Relaxed crystal structures

Cs4BiCl (I41/amd), relaxed in r2SCAN+rVV10:
{"group": "I4_1/amd", "origin": 2, "cell": {"a": 8.62, "c": 17.614}, "sites": [["Cs", "16f", 0.262, 0, 0], ["Bi", "4a", 0, 0.75, 0.125], ["Cl", "4b", 0, 0.25, 0.375]]}

Cs3TeCl (P63/mmc), relaxed in r2SCAN+rVV10:
{"group": "P6_3/mmc", "cell": {"a": 6.188, "c": 13.088}, "sites": [["Cs", "2b", 0, 0, 0.25], ["Cs", "4f", "1/3", "2/3", 0.5765], ["Te", "2c", "1/3", "2/3", 0.25], ["Cl", "2a", 0, 0, 0]]}

Cs5I4Cl (P4/mmm), relaxed in r2SCAN+rVV10:
{"group": "P4/mmm", "cell": {"a": 4.442, "c": 22.357}, "sites": [["Cl", "1a", 0, 0, 0], ["Cs", "2h", 0.5, 0.5, 0.0875], ["I", "2g", 0, 0, 0.1912], ["Cs", "2h", 0.5, 0.5, 0.2942], ["I", "2g", 0, 0, 0.3971], ["Cs", "1d", 0.5, 0.5, 0.5]]}

Cs5At4Cl (P4/mmm), relaxed in r2SCAN+rVV10:
{"group": "P4/mmm", "cell": {"a": 4.524, "c": 22.825}, "sites": [["Cl", "1a", 0, 0, 0], ["Cs", "2h", 0.5, 0.5, 0.0852], ["At", "2g", 0, 0, 0.1896], ["Cs", "2h", 0.5, 0.5, 0.2932], ["At", "2g", 0, 0, 0.3966], ["Cs", "1d", 0.5, 0.5, 0.5]]}

Cs5At4Cl (Amm2), no spin, relaxed in r2SCAN+rVV10:
{"group": "Amm2", "cell": {"a": 4.585, "b": 4.619, "c": 45.587}, "sites": [["Cl", "2a", 0, 0, 0], ["At", "2a", 0, 0, 0.0907], ["At", "2a", 0, 0, 0.1932], ["At", "2a", 0, 0, 0.2955], ["At", "2a", 0, 0, 0.3977], ["Cs", "2b", 0.5, 0, 0.5372], ["Cs", "2b", 0.5, 0, 0.6407], ["Cs", "2b", 0.5, 0, 0.7431], ["Cs", "2b", 0.5, 0, 0.8454], ["Cs", "2b", 0.5, 0, 0.9466]]}

Cs5At4Cl (P4/m), no spin, relaxed in r2SCAN+rVV10:
{"group": "P4/m", "cell": {"a": 10.161, "c": 4.528}, "sites": [["Cl", "1a", 0, 0, 0], ["At", "4j", 0.4045, 0.1956, 0], ["Cs", "1d", 0.5, 0.5, 0.5], ["Cs", "4k", 0.0949, 0.2775, 0.5]]}

Cs2At5Cl (P21/m), relaxed in r2SCAN+rVV10:
{"group": "P2_1/m", "cell": {"a": 11.131, "b": 6.724, "c": 9.884, "beta": 89.49}, "sites": [["Cs", "2e", 0.8537, 0.25, 0.4749], ["Cs", "2e", 0.3159, 0.25, 0.0687], ["Cl", "2e", 0.1638, 0.25, 0.3731], ["At", "2e", 0.3703, 0.25, 0.5414], ["At", "2e", 0.5754, 0.25, 0.733], ["At", "2e", 0.654, 0.25, 0.1531], ["At", "2e", 0.8752, 0.25, 0.9491], ["At", "2e", 0.093, 0.25, 0.7609]]}

Cs2CeAt6 (I4/m), relaxed in r2SCAN+rVV10:
{"group": "I4/m", "cell": {"a": 8.522, "c": 12.18}, "sites": [["Cs", "4d", 0, 0.5, 0.25], ["Ce", "2a", 0, 0, 0], ["At", "4e", 0, 0, 0.255], ["At", "8h", 0.2746, 0.2388, 0]]}

Cs2CeAt6 (C2/m), relaxed in r2SCAN+rVV10:
{"group": "C2/m", "cell": {"a": 14.81, "b": 8.548, "c": 8.565, "beta": 125.32}, "sites": [["Cs", "4i", 0.2498, 0, 0.7495], ["Ce", "2a", 0, 0, 0], ["At", "4i", 0.2564, 0, 0.2386], ["At", "8j", 0.0089, 0.2563, 0.265]]}

Cs2CeAt6 (P63mc), relaxed in r2SCAN+rVV10:
{"group": "P6_3mc", "cell": {"a": 8.523, "c": 13.967}, "sites": [["Ce", "2b", "1/3", "2/3", 0.25], ["Cs", "2b", "1/3", "2/3", 0.8741], ["Cs", "2a", 0, 0, 0.1309], ["At", "6c", 0.1605, 0.8395, 0.3764], ["At", "6c", 0.504, 0.496, 0.1207]]}
